Relaxed structures from a DFT study of Sn at the coincidence interface of Cu(111) with Ta-terminated WC-type TaN(0001)

They can include metastable forms and reference structures, such as a clean host or a free molecule. Learned potentials proposed many of the starting structures, and made any amorphous part.

A slab (Cu84N27SnTa36), relaxed in r2SCAN with the first 30 atoms held:
148
Lattice="7.5849 4.3791 0 -7.5849 4.3791 0 0 0 36.35" pbc="T T F"
N 2.486 1.462 13.709
N -0.051 2.927 13.709
N 5.006 2.927 13.709
N -2.579 4.377 13.709
N 2.478 4.377 13.709
N 7.534 4.377 13.709
N -0.042 5.842 13.709
N 5.014 5.842 13.709
N 2.478 7.306 13.709
Ta -0.865 1.463 15.178
Ta -3.431 2.9 15.178
Ta 1.625 2.899 15.178
Ta -5.961 4.404 15.178
Ta -0.904 4.404 15.178
Ta 4.153 4.404 15.178
Ta -3.393 5.842 15.178
Ta 1.663 5.842 15.178
Ta -0.903 7.279 15.178
Cu -1.906 1.466 17.493
Cu 0.795 1.462 17.453
Cu -5.442 3.501 17.493
Cu -0.385 3.501 17.493
Cu 4.671 3.501 17.493
Cu -2.908 3.8 17.493
Cu 2.148 3.8 17.493
Cu -4.435 5.845 17.493
Cu -1.733 5.841 17.453
Cu 0.622 5.845 17.493
Cu 3.323 5.841 17.453
Cu -0.38 8.179 17.493
Sn -4.263 4.384 4.106
Ta -0.898 1.45 6.499
Ta -3.414 2.914 6.494
Ta 1.636 2.926 6.501
Ta -5.957 4.382 6.495
Ta -0.886 4.382 6.502
Ta 4.18 4.382 6.499
Ta 1.636 5.838 6.502
Ta -3.414 5.85 6.495
Ta -0.898 7.313 6.5
N 2.478 1.467 7.965
N -0.046 2.925 7.967
N 5.014 2.931 7.968
N -2.572 4.382 7.965
N 2.478 4.382 7.967
N 7.527 4.382 7.968
N -0.046 5.839 7.967
N 5.014 5.833 7.968
N 2.478 7.297 7.965
Ta -0.89 1.463 9.388
Ta -3.418 2.922 9.384
Ta 1.638 2.922 9.389
Ta -5.948 4.382 9.384
Ta -0.89 4.382 9.389
Ta 4.165 4.382 9.388
Ta -3.418 5.842 9.384
Ta 1.638 5.841 9.389
Ta -0.89 7.3 9.388
N 2.481 1.461 10.836
N -0.048 2.923 10.837
N 5.008 2.922 10.835
N -2.577 4.382 10.836
N 2.48 4.382 10.837
N 7.537 4.382 10.835
N -0.047 5.841 10.837
N 5.009 5.842 10.835
N 2.481 7.302 10.836
Ta -0.891 1.462 12.285
Ta -3.419 2.922 12.284
Ta 1.638 2.922 12.285
Ta -5.947 4.381 12.284
Ta -0.89 4.381 12.285
Ta 4.166 4.381 12.284
Ta -3.419 5.841 12.284
Ta 1.638 5.841 12.285
Ta -0.89 7.301 12.285
Cu -0.483 0.77 19.571
Cu -4.221 2.915 19.571
Cu -1.733 2.922 19.564
Cu 0.835 2.915 19.571
Cu 3.324 2.922 19.564
Cu -5.55 5.08 19.571
Cu -3.011 5.149 19.571
Cu -0.493 5.08 19.571
Cu 2.045 5.149 19.571
Cu 4.564 5.08 19.571
Cu -1.693 7.295 19.571
Cu 0.796 7.301 19.564
Cu -2.993 2.185 21.637
Cu -0.466 2.198 21.637
Cu 2.064 2.185 21.637
Cu -6.798 4.379 21.637
Cu -4.262 4.382 21.633
Cu -1.742 4.379 21.637
Cu 0.795 4.382 21.633
Cu 3.315 4.379 21.637
Cu 5.851 4.381 21.633
Cu -2.994 6.577 21.637
Cu -0.464 6.564 21.637
Cu 2.063 6.577 21.637
Cu -1.732 1.46 23.701
Cu 0.795 1.461 23.7
Cu -2.999 3.65 23.702
Cu 2.058 3.65 23.702
Cu -5.526 3.652 23.702
Cu -0.469 3.652 23.702
Cu 4.587 3.652 23.702
Cu -4.26 5.839 23.701
Cu -1.733 5.84 23.7
Cu 0.796 5.839 23.701
Cu 3.323 5.84 23.7
Cu -0.471 8.029 23.702
Cu -0.468 0.731 25.766
Cu -4.261 2.921 25.767
Cu -1.732 2.921 25.766
Cu 0.796 2.921 25.767
Cu 3.324 2.921 25.766
Cu -5.525 5.111 25.766
Cu -2.996 5.11 25.766
Cu -0.468 5.111 25.766
Cu 2.06 5.111 25.766
Cu 4.588 5.111 25.766
Cu -1.732 7.3 25.767
Cu 0.796 7.3 25.766
Cu -2.994 2.193 27.826
Cu -0.465 2.192 27.826
Cu 2.063 2.193 27.826
Cu -6.786 4.382 27.825
Cu -4.258 4.383 27.825
Cu -1.729 4.382 27.825
Cu 0.799 4.383 27.825
Cu 3.327 4.382 27.825
Cu 5.856 4.383 27.825
Cu -2.993 6.571 27.826
Cu -0.465 6.572 27.826
Cu 2.064 6.571 27.826
Cu -1.73 1.462 29.867
Cu 0.798 1.462 29.867
Cu -5.522 3.652 29.866
Cu -2.995 3.652 29.866
Cu -0.466 3.652 29.866
Cu 2.062 3.652 29.866
Cu 4.591 3.652 29.866
Cu -4.258 5.841 29.867
Cu -1.73 5.841 29.867
Cu 0.798 5.841 29.867
Cu 3.327 5.841 29.867
Cu -0.467 8.031 29.866

A slab (Cu83N27SnTa36), relaxed in r2SCAN with the first 30 atoms held:
147
Lattice="7.5849 4.3791 0 -7.5849 4.3791 0 0 0 36.35" pbc="T T F"
N 2.486 1.462 13.709
N -0.051 2.927 13.709
N 5.006 2.927 13.709
N -2.579 4.377 13.709
N 2.478 4.377 13.709
N 7.534 4.377 13.709
N -0.042 5.842 13.709
N 5.014 5.842 13.709
N 2.478 7.306 13.709
Ta -0.865 1.463 15.178
Ta -3.431 2.9 15.178
Ta 1.625 2.899 15.178
Ta -5.961 4.404 15.178
Ta -0.904 4.404 15.178
Ta 4.153 4.404 15.178
Ta -3.393 5.842 15.178
Ta 1.663 5.842 15.178
Ta -0.903 7.279 15.178
Cu -1.906 1.466 17.493
Cu 0.795 1.462 17.453
Cu -5.442 3.501 17.493
Cu -0.385 3.501 17.493
Cu 4.671 3.501 17.493
Cu -2.908 3.8 17.493
Cu 2.148 3.8 17.493
Cu -4.435 5.845 17.493
Cu -1.733 5.841 17.453
Cu 0.622 5.845 17.493
Cu 3.323 5.841 17.453
Cu -0.38 8.179 17.493
Ta -0.891 1.462 6.5
Ta -3.419 2.922 6.5
Ta 1.638 2.922 6.5
Ta -5.947 4.382 6.5
Ta -0.89 4.382 6.5
Ta 4.166 4.382 6.5
Ta -3.419 5.841 6.5
Ta 1.638 5.841 6.5
Ta -0.89 7.301 6.5
N 2.481 1.462 7.971
N -0.048 2.922 7.971
N 5.009 2.922 7.971
N -2.576 4.382 7.971
N 2.481 4.382 7.971
N 7.537 4.382 7.971
N -0.048 5.842 7.971
N 5.009 5.842 7.971
N 2.48 7.301 7.971
Ta -0.891 1.462 9.386
Ta -3.419 2.922 9.386
Ta 1.638 2.922 9.386
Ta -5.947 4.382 9.386
Ta -0.89 4.382 9.386
Ta 4.166 4.382 9.386
Ta -3.419 5.841 9.386
Ta 1.638 5.841 9.386
Ta -0.89 7.301 9.386
N 2.481 1.462 10.837
N -0.048 2.922 10.837
N 5.009 2.922 10.837
N -2.576 4.382 10.837
N 2.48 4.381 10.837
N 7.537 4.381 10.837
N -0.047 5.841 10.837
N 5.009 5.841 10.837
N 2.48 7.301 10.837
Ta -0.891 1.462 12.284
Ta -3.419 2.922 12.284
Ta 1.638 2.922 12.284
Ta -5.947 4.381 12.284
Ta -0.89 4.381 12.284
Ta 4.166 4.381 12.284
Ta -3.419 5.841 12.284
Ta 1.638 5.841 12.284
Ta -0.89 7.301 12.284
Cu -0.482 0.771 19.572
Cu -4.221 2.917 19.57
Cu -1.732 2.924 19.565
Cu 0.837 2.918 19.572
Cu 3.327 2.924 19.565
Cu -5.548 5.081 19.573
Cu -0.493 5.081 19.57
Cu 2.048 5.15 19.57
Cu 4.565 5.083 19.572
Cu -3.01 5.151 19.57
Cu -1.691 7.296 19.571
Cu 0.798 7.301 19.564
Cu -2.992 2.189 21.638
Cu -0.464 2.202 21.635
Cu 2.067 2.188 21.635
Cu -6.796 4.38 21.636
Cu -4.258 4.383 21.633
Cu -1.74 4.383 21.639
Cu 0.797 4.386 21.632
Cu 3.318 4.383 21.638
Cu 5.853 4.383 21.632
Cu -2.99 6.58 21.637
Cu -0.462 6.564 21.638
Cu 2.066 6.578 21.638
Cu -1.727 1.464 23.699
Cu 0.8 1.465 23.695
Cu -5.521 3.656 23.701
Cu -2.993 3.654 23.706
Cu -0.465 3.657 23.701
Cu 2.063 3.655 23.7
Cu 4.591 3.656 23.706
Cu -4.255 5.844 23.699
Cu -1.729 5.845 23.704
Cu 0.801 5.845 23.705
Cu 3.329 5.844 23.704
Cu -0.466 8.033 23.7
Cu -0.464 0.735 25.762
Cu -4.259 2.925 25.768
Cu -1.726 2.921 25.769
Cu 0.798 2.924 25.763
Cu 3.323 2.922 25.771
Cu -5.523 5.115 25.763
Cu -2.993 5.113 25.768
Cu -0.466 5.114 25.768
Cu 2.062 5.115 25.768
Cu 4.59 5.114 25.769
Cu -1.73 7.303 25.77
Cu 0.798 7.307 25.769
Cu -2.986 2.197 27.824
Cu -0.449 2.19 27.84
Cu 2.054 2.19 27.84
Cu -6.782 4.401 27.839
Cu -4.26 4.39 27.823
Cu -1.723 4.384 27.825
Cu 0.802 4.38 27.823
Cu 3.329 4.383 27.823
Cu 5.865 4.39 27.822
Cu -2.994 6.576 27.823
Cu -0.46 6.58 27.824
Cu 2.066 6.579 27.825
Cu -1.766 1.466 29.881
Cu -5.494 3.623 29.881
Cu -2.987 3.657 29.857
Cu -0.478 3.694 29.882
Cu 2.087 3.695 29.881
Cu 4.595 3.657 29.857
Cu -4.211 5.845 29.881
Cu -1.724 5.846 29.86
Cu 0.804 5.849 29.858
Cu 3.332 5.848 29.86
Cu -0.483 8.002 29.88
Sn 0.804 1.468 30.498

A slab (Cu83N27SnTa36), relaxed in r2SCAN with the first 30 atoms held:
147
Lattice="7.5849 4.3791 0 -7.5849 4.3791 0 0 0 36.35" pbc="T T F"
N 2.486 1.462 13.709
N -0.051 2.927 13.709
N 5.006 2.927 13.709
N -2.579 4.377 13.709
N 2.478 4.377 13.709
N 7.534 4.377 13.709
N -0.042 5.842 13.709
N 5.014 5.842 13.709
N 2.478 7.306 13.709
Ta -0.865 1.463 15.178
Ta -3.431 2.9 15.178
Ta 1.625 2.899 15.178
Ta -5.961 4.404 15.178
Ta -0.904 4.404 15.178
Ta 4.153 4.404 15.178
Ta -3.393 5.842 15.178
Ta 1.663 5.842 15.178
Ta -0.903 7.279 15.178
Cu -1.906 1.466 17.493
Cu 0.795 1.462 17.453
Cu -5.442 3.501 17.493
Cu -0.385 3.501 17.493
Cu 4.671 3.501 17.493
Cu -2.908 3.8 17.493
Cu 2.148 3.8 17.493
Cu -4.435 5.845 17.493
Cu -1.733 5.841 17.453
Cu 0.622 5.845 17.493
Cu 3.323 5.841 17.453
Cu -0.38 8.179 17.493
Sn 0.797 1.464 4.106
Ta -0.9 1.462 6.494
Ta -3.426 2.91 6.499
Ta 1.643 2.931 6.495
Ta -5.942 4.373 6.494
Ta -0.892 4.385 6.501
Ta 4.159 4.394 6.5
Ta -3.414 5.841 6.502
Ta 1.652 5.842 6.499
Ta -0.892 7.298 6.501
N 2.485 1.462 7.965
N -0.05 2.926 7.965
N 5.01 2.92 7.967
N -2.574 4.384 7.967
N 2.486 4.391 7.968
N 7.535 4.378 7.965
N -0.05 5.842 7.967
N 4.999 5.841 7.968
N 2.486 7.292 7.968
Ta -0.891 1.462 9.384
Ta -3.418 2.923 9.388
Ta 1.638 2.922 9.384
Ta -5.947 4.381 9.384
Ta -0.89 4.382 9.389
Ta 4.167 4.381 9.388
Ta -3.418 5.841 9.389
Ta 1.637 5.841 9.388
Ta -0.891 7.301 9.389
N 2.48 1.462 10.836
N -0.047 2.921 10.836
N 5.009 2.922 10.837
N -2.576 4.382 10.837
N 2.48 4.381 10.835
N 7.537 4.382 10.835
N -0.048 5.841 10.837
N 5.009 5.841 10.835
N 2.48 7.302 10.835
Ta -0.891 1.462 12.284
Ta -3.419 2.922 12.285
Ta 1.638 2.922 12.284
Ta -5.947 4.381 12.284
Ta -0.89 4.381 12.285
Ta 4.166 4.381 12.284
Ta -3.419 5.841 12.285
Ta 1.638 5.841 12.285
Ta -0.89 7.301 12.285
Cu -0.482 0.77 19.571
Cu -4.22 2.916 19.57
Cu -1.731 2.923 19.564
Cu 0.836 2.916 19.571
Cu 3.324 2.922 19.565
Cu -5.548 5.081 19.572
Cu -3.01 5.149 19.57
Cu -0.492 5.081 19.571
Cu 2.046 5.15 19.57
Cu 4.564 5.08 19.571
Cu -1.693 7.295 19.57
Cu 0.796 7.302 19.564
Cu -2.99 2.185 21.636
Cu -0.463 2.199 21.639
Cu 2.065 2.186 21.639
Cu -6.796 4.381 21.64
Cu -4.26 4.383 21.634
Cu -1.738 4.38 21.637
Cu 0.796 4.383 21.634
Cu 3.315 4.38 21.637
Cu 5.852 4.382 21.633
Cu -2.993 6.577 21.636
Cu -0.463 6.567 21.637
Cu 2.065 6.58 21.636
Cu -1.728 1.461 23.703
Cu 0.797 1.463 23.708
Cu -5.522 3.656 23.704
Cu -2.993 3.65 23.698
Cu -0.465 3.654 23.704
Cu 2.059 3.652 23.704
Cu 4.587 3.652 23.699
Cu -4.259 5.84 23.703
Cu -1.731 5.842 23.698
Cu 0.799 5.845 23.698
Cu 3.326 5.842 23.698
Cu -0.469 8.033 23.704
Cu -0.461 0.736 25.776
Cu -4.253 2.926 25.762
Cu -1.721 2.92 25.765
Cu 0.8 2.922 25.777
Cu 3.323 2.921 25.766
Cu -5.522 5.115 25.777
Cu -2.991 5.11 25.762
Cu -0.461 5.117 25.762
Cu 2.062 5.117 25.762
Cu 4.592 5.111 25.762
Cu -1.732 7.305 25.762
Cu 0.8 7.312 25.765
Cu -2.988 2.196 27.812
Cu -4.263 4.39 27.822
Cu -1.726 4.382 27.812
Cu 0.802 4.376 27.822
Cu 3.33 4.382 27.812
Cu 5.867 4.391 27.822
Cu -2.993 6.576 27.813
Cu -0.46 6.577 27.812
Cu 2.064 6.576 27.812
Cu -0.441 2.184 27.862
Cu 2.046 2.184 27.861
Cu -6.782 4.408 27.861
Cu -1.751 1.464 29.833
Cu -5.506 3.634 29.834
Cu -0.473 3.677 29.834
Cu 2.076 3.677 29.833
Cu -4.231 5.842 29.833
Cu -0.476 8.014 29.833
Cu -2.989 3.653 29.861
Cu 4.591 3.653 29.86
Cu -1.727 5.844 29.868
Cu 0.801 5.848 29.861
Cu 3.33 5.844 29.868
